Relaxed point defects in SiFe3 (Fm-3m)

Each is one defect in a periodic cell, named by the atoms that it adds and removes. Nearby atoms may have rearranged, and its site needn't be the most stable one. Unless it was free, the lattice is the bulk crystal's, which may come from another functional.

One Fe vacancy (Fe47Si16, net moment 106.7 μB), relaxed in r2SCAN:
63
Lattice="-5.6214 5.6214 -5.6214 5.6214 5.6214 -5.6214 5.6214 -5.6214 -5.6214" pbc="T T T"
Fe 4.229 4.229 -15.459
Fe 7.014 1.405 -12.636
Fe 4.229 4.229 -12.648
Fe 7.014 4.216 -12.636
Fe 1.405 7.014 -12.636
Fe 4.216 7.014 -12.636
Si 2.811 2.811 -11.342
Fe 2.811 0.013 -11.23
Fe 0.013 2.811 -11.23
Fe 5.609 2.811 -11.23
Fe 2.811 5.609 -11.23
Fe 7.026 1.393 -9.85
Fe 9.838 1.393 -9.85
Fe 1.393 7.026 -9.85
Fe 1.393 9.838 -9.85
Fe 7.014 -1.393 -9.838
Fe -1.393 7.014 -9.838
Fe 1.509 1.509 -9.734
Fe 4.113 1.509 -9.734
Fe 1.509 4.113 -9.734
Fe 4.113 4.113 -9.734
Si 2.811 -0.099 -8.432
Fe 0.013 0.013 -8.432
Fe 5.609 0.013 -8.432
Si 8.432 0 -8.432
Si -0.099 2.811 -8.432
Si 5.72 2.811 -8.432
Fe 0.013 5.609 -8.432
Fe 5.609 5.609 -8.432
Si 2.811 5.72 -8.432
Si 0 8.432 -8.432
Fe 1.509 1.509 -7.13
Fe 4.113 1.509 -7.13
Fe 1.509 4.113 -7.13
Fe 4.113 4.113 -7.13
Fe 4.229 -4.216 -7.014
Fe 4.229 -1.405 -7.014
Fe 7.014 -1.393 -7.026
Fe -4.216 4.229 -7.014
Fe -1.405 4.229 -7.014
Fe -1.393 7.014 -7.026
Si 2.811 -2.811 -5.621
Si 0 0 -5.621
Fe 2.811 0.013 -5.634
Si 5.621 0 -5.621
Si -2.811 2.811 -5.621
Fe 0.013 2.811 -5.634
Fe 5.609 2.811 -5.634
Si 0 5.621 -5.621
Fe 2.811 5.609 -5.634
Si 2.811 2.811 -5.523
Fe 1.405 -1.393 -4.229
Fe 4.216 -1.393 -4.229
Fe -1.393 1.405 -4.229
Fe 1.393 1.393 -4.216
Fe -1.393 4.216 -4.229
Fe 2.811 -2.811 -2.811
Si 2.811 0 -2.811
Fe -2.811 2.811 -2.811
Si 0 2.811 -2.811
Fe 2.811 2.811 -2.811
Fe 1.393 1.393 -1.405
Si 0 0 0

One Si vacancy (Fe48Si15, net moment 109.4 μB), relaxed in r2SCAN:
63
Lattice="-5.6214 5.6214 -5.6214 5.6214 5.6214 -5.6214 5.6214 -5.6214 -5.6214" pbc="T T T"
Fe 4.221 4.25 -12.682
Fe 7.061 1.4 -12.614
Si 2.847 2.838 -11.263
Fe 5.605 2.821 -11.256
Fe 8.466 0.06 -11.182
Fe 2.8 5.607 -11.226
Fe 1.382 -1.383 -9.837
Fe 7.061 -1.372 -9.843
Fe 1.47 1.404 -9.839
Fe 4.203 1.401 -9.842
Fe 6.964 1.406 -9.837
Fe 1.371 4.181 -9.843
Fe 4.218 4.216 -9.838
Fe 1.405 7.025 -9.839
Fe -0.061 0.06 -8.466
Si 8.486 0.051 -8.486
Si -0.052 2.757 -8.486
Si 2.783 5.6 -8.468
Fe 2.795 -2.796 -8.445
Fe 8.417 -2.824 -8.417
Si 2.847 -0.021 -8.404
Fe 5.605 -0.014 -8.422
Fe 2.823 2.826 -8.417
Si 5.579 2.804 -8.438
Fe 0.014 5.637 -8.422
Si 0.02 8.396 -8.404
Fe 1.371 1.4 -7.061
Fe 7.065 1.405 -7.065
Fe -1.405 4.177 -7.065
Fe 7.004 -4.216 -7.004
Fe 1.396 -1.396 -7.031
Fe 4.221 -1.44 -6.993
Fe 7.017 -1.41 -7.017
Fe -1.406 1.406 -6.964
Fe 4.218 1.404 -7.027
Fe 1.41 4.225 -7.017
Fe 4.216 4.239 -7.004
Fe -1.404 7.024 -7.027
Fe 5.594 -5.594 -5.594
Si 2.864 -2.865 -5.57
Fe 5.561 -2.845 -5.561
Si 0.009 -0.01 -5.592
Fe 2.8 0.016 -5.635
Si 5.631 0.029 -5.631
Si -2.805 2.804 -5.579
Fe 0.014 2.821 -5.605
Si 2.783 2.774 -5.642
Fe 5.639 2.786 -5.639
Fe -2.787 5.603 -5.639
Si -0.029 5.612 -5.631
Fe 1.444 -1.444 -4.216
Fe 4.215 -1.343 -4.215
Fe -1.401 1.401 -4.203
Fe 1.405 1.403 -4.217
Fe 4.22 1.418 -4.22
Fe -1.404 4.216 -4.218
Fe 4.217 4.151 -4.217
Fe 2.882 -2.883 -2.882
Fe 0.018 -0.018 -2.835
Si 2.817 0.042 -2.817
Si 0.02 2.838 -2.847
Fe -1.404 1.404 -1.47
Fe 1.438 -1.438 -1.438
